Relaxed crystal structures

NiS2 (Pbca), relaxed in r2SCAN+rVV10:
{"group": "Pbca", "cell": {"a": 5.239, "b": 5.315, "c": 6.945}, "sites": [["Ni", "4a", 0, 0, 0], ["S", "8c", 0.1163, 0.1213, 0.4187]]}

NiS3 (Im-3), relaxed in r2SCAN+rVV10:
{"group": "Im-3", "cell": {"a": 8.118}, "sites": [["Ni", "8c", 0.25, 0.25, 0.25], ["S", "24g", 0, 0.3299, 0.1227]]}

NiS3 (Pnnm), relaxed in r2SCAN+rVV10:
{"group": "Pnnm", "cell": {"a": 4.576, "b": 5.617, "c": 10.226}, "sites": [["Ni", "4e", 0, 0, 0.3316], ["S", "4g", 0.1758, 0.3893, 0], ["S", "8h", 0.1752, 0.3915, 0.3317]]}

CuNiS6 (Pnn2), relaxed in r2SCAN+rVV10:
{"group": "Pnn2", "cell": {"a": 4.645, "b": 5.706, "c": 10.195}, "sites": [["Ni", "2a", 0, 0, 0.332], ["Cu", "2a", 0, 0, 0.6689], ["S", "4c", 0.1708, 0.3918, 0.994], ["S", "4c", 0.1654, 0.3874, 0.3358], ["S", "4c", 0.1737, 0.3978, 0.6715]]}

CuNiS6 (P21212), relaxed in r2SCAN+rVV10:
{"group": "P2_12_12", "cell": {"a": 4.643, "b": 5.716, "c": 10.212}, "sites": [["Ni", "2a", 0, 0, 0.0775], ["Cu", "2a", 0, 0, 0.4142], ["S", "4c", 0.1707, 0.3914, 0.7596], ["S", "4c", 0.171, 0.3916, 0.082], ["S", "4c", 0.1688, 0.3945, 0.4177]]}

CuNiS6 (P2/m), relaxed in r2SCAN+rVV10:
{"group": "P2/m", "cell": {"a": 5.738, "b": 10.13, "c": 4.649, "beta": 89.97}, "sites": [["Ni", "2i", 0, 0.3349, 0], ["Cu", "2l", 0.5, 0.1713, 0.5], ["S", "2m", 0.3898, 0, 0.1656], ["S", "4o", 0.3883, 0.3379, 0.1648], ["S", "2n", 0.8921, 0.5, 0.3266], ["S", "4o", 0.8989, 0.1732, 0.3259]]}

NiS4 (P2/m), relaxed in r2SCAN+rVV10:
{"group": "P2/m", "cell": {"a": 5.711, "b": 3.277, "c": 4.649, "beta": 88.95}, "sites": [["Ni", "1a", 0, 0, 0], ["S", "2m", 0.3854, 0, 0.1596], ["S", "2n", 0.89, 0.5, 0.331]]}

NiS4 (P2/m), relaxed in HSE06+D3:
{"group": "P2/m", "cell": {"a": 5.65, "b": 3.174, "c": 4.675, "beta": 89.34}, "sites": [["Ni", "1a", 0, 0, 0], ["S", "2m", 0.3896, 0, 0.1608], ["S", "2n", 0.8834, 0.5, 0.3405]]}

NiS2 (Pnnm), relaxed in HSE06+D3:
{"group": "Pnnm", "cell": {"a": 4.599, "b": 5.664, "c": 3.543}, "sites": [["Ni", "2a", 0, 0, 0], ["S", "4g", 0.1787, 0.3919, 0]]}

CuNiS6 (P2/m), relaxed in r2SCAN+rVV10:
{"group": "P2/m", "cell": {"a": 17.383, "b": 3.396, "c": 4.652, "beta": 89.87}, "sites": [["Ni", "2n", 0.1639, 0.5, 0.4796], ["Cu", "2m", 0.3317, 0, -0.0247], ["S", "2n", 0.0376, 0.5, 0.6566], ["S", "2m", 0.1285, 0, 0.1629], ["S", "2m", 0.1986, 0, 0.8086], ["S", "2n", 0.2931, 0.5, 0.3194], ["S", "2n", 0.3669, 0.5, 0.6506], ["S", "2m", 0.4627, 0, 0.1556]]}

NiS4 (P-1), relaxed in r2SCAN+rVV10:
{"group": "P-1", "cell": {"a": 3.689, "b": 5.877, "c": 9.793, "alpha": 112.68, "beta": 89.13, "gamma": 93.6}, "sites": [["Ni", "1a", 0, 0, 0], ["Ni", "1e", 0.5, 0.5, 0], ["S", "2i", 0.0039, 0.4405, 0.1373], ["S", "2i", 0.469, 0.9239, 0.1283], ["S", "2i", 0.1756, 0.6307, 0.349], ["S", "2i", 0.348, 0.9885, 0.3431]]}

Cu3Ni2S12 (P2/m), relaxed in r2SCAN+rVV10:
{"group": "P2/m", "cell": {"a": 4.623, "b": 10.552, "c": 5.739, "beta": 89.81}, "sites": [["Cu", "2i", 0, 0.1632, 0], ["Cu", "1b", 0, 0.5, 0], ["Ni", "2l", 0.5, 0.3329, 0.5], ["S", "2m", 0.3313, 0, 0.8919], ["S", "2n", 0.1821, 0.5, 0.397], ["S", "4o", 0.1759, 0.1749, 0.3983], ["S", "4o", 0.3288, 0.332, 0.8884]]}

Cu3Ni2S12 (P2/m), relaxed in r2SCAN+rVV10:
{"group": "P2/m", "cell": {"a": 17.449, "b": 3.483, "c": 4.641, "beta": 90.75}, "sites": [["Cu", "2n", 0.1669, 0.5, 0.4759], ["Ni", "2m", 0.3341, 0, -0.0079], ["Cu", "1h", 0.5, 0.5, 0.5], ["S", "2n", 0.0377, 0.5, 0.6557], ["S", "2m", 0.1329, 0, 0.1547], ["S", "2m", 0.2053, 0, 0.8209], ["S", "2n", 0.2998, 0.5, 0.311], ["S", "2n", 0.3686, 0.5, 0.6758], ["S", "2m", 0.4634, 0, 0.1699]]}

Cu3Ni2S12 (P2/m), relaxed in r2SCAN+rVV10:
{"group": "P2/m", "cell": {"a": 4.658, "b": 10.406, "c": 5.727, "beta": 89.96}, "sites": [["Cu", "2i", 0, 0.1767, 0], ["Cu", "1g", 0.5, 0, 0.5], ["Ni", "2l", 0.5, 0.3385, 0.5], ["S", "2m", 0.3262, 0, 0.8941], ["S", "2n", 0.1746, 0.5, 0.3927], ["S", "4o", 0.1771, 0.1756, 0.3957], ["S", "4o", 0.3339, 0.3397, 0.8887]]}
